Relaxed point defects in RaWS4 (I41/acd)

Each is one defect in a periodic cell, named by the atoms that it adds and removes. Nearby atoms may have rearranged, and its site needn't be the most stable one. Unless it was free, the lattice is the bulk crystal's, which may come from another functional.

One W vacancy (Ra16S64W15), relaxed in r2SCAN:
95
Lattice="-12.1642 0 0 0 -12.1642 0 0 0 21.8418" pbc="T T T"
S -7.339 -4.659 0.049
S -10.98 -4.619 0.027
W -9.148 -3.417 0.016
W -3.049 -2.65 0.039
S -4.874 -1.433 0.038
S -1.242 -1.408 0.01
S -3.009 -10.078 1.752
S -9.066 -8.261 1.787
S -3.029 -3.9 1.842
S -9.143 -2.111 1.779
Ra -12.143 -9.087 2.641
Ra -6.034 -9.137 2.721
Ra -6.115 -3.024 2.738
Ra -0.005 -2.938 2.83
S -6.997 -12.12 3.685
S -5.247 -6.089 3.662
S -11.22 -6.045 3.682
S -0.641 -12.052 3.821
S -1.46 -8.027 5.425
W -6.528 -6.091 5.447
S -7.756 -4.275 5.437
S -4.493 -1.805 5.433
S -11.599 -12.102 5.487
W -5.713 -12.148 5.468
S -4.48 -10.336 5.493
S -7.734 -7.926 5.462
W -0.326 -6.136 5.468
S -1.627 -4.374 5.506
S -10.579 -1.714 5.476
S -0.688 -12.116 7.118
S -5.242 -6.073 7.227
S -11.229 -6.13 7.26
S -6.983 -0.003 7.259
Ra -12.127 -2.971 8.112
Ra -6.107 -9.112 8.193
Ra -6.078 -3.03 8.179
Ra -0.104 -9.125 8.271
S -9.194 -9.963 9.079
S -9.095 -3.926 9.132
S -3.041 -2.069 9.108
S -3.081 -8.186 9.205
S -1.195 -4.582 10.845
S -4.923 -10.716 10.921
W -9.162 -8.733 10.902
S -7.345 -7.509 10.909
S -4.823 -4.613 10.896
W -3.017 -3.365 10.88
W -9.109 -2.648 10.916
S -10.919 -1.413 10.897
S -7.286 -1.428 10.935
S -1.294 -10.744 10.955
W -3.102 -9.5 10.966
S -10.975 -7.503 10.968
S -9.144 -10.054 12.657
S -9.126 -3.922 12.706
S -3.007 -2.112 12.685
S -3.103 -8.259 12.775
Ra -12.156 -3.036 13.63
Ra -6.056 -3.044 13.63
Ra -6.151 -9.129 13.673
Ra -0.016 -9.136 13.661
S -5.197 -12.145 14.595
S -6.982 -6.083 14.597
S -0.896 -6.061 14.581
S -11.267 -0.019 14.6
S -10.551 -7.889 16.344
S -7.712 -10.378 16.42
S -1.607 -10.356 16.369
S -4.482 -7.903 16.388
W -11.788 -6.077 16.372
W -5.701 -6.08 16.381
S -10.571 -4.256 16.404
S -4.469 -4.268 16.369
S -7.678 -1.849 16.357
S -1.61 -1.827 16.398
W -6.468 -0.022 16.386
W -0.382 -0.011 16.385
S -6.973 -6.073 18.171
S -0.902 -6.108 18.158
S -11.271 -0.001 18.173
S -5.186 -0.038 18.169
Ra -12.128 -9.127 19.09
Ra -6.063 -9.134 19.091
Ra -6.086 -3.056 19.139
Ra -0.02 -3.048 19.133
S -2.999 -10.041 20.02
S -9.122 -2.169 20.049
S -9.105 -8.226 20.054
S -3.059 -3.947 20.106
S -10.902 -10.745 21.832
S -7.271 -10.749 21.798
W -9.085 -9.52 21.827
W -3.015 -8.785 21.817
S -4.831 -7.557 21.815
S -1.206 -7.541 21.835
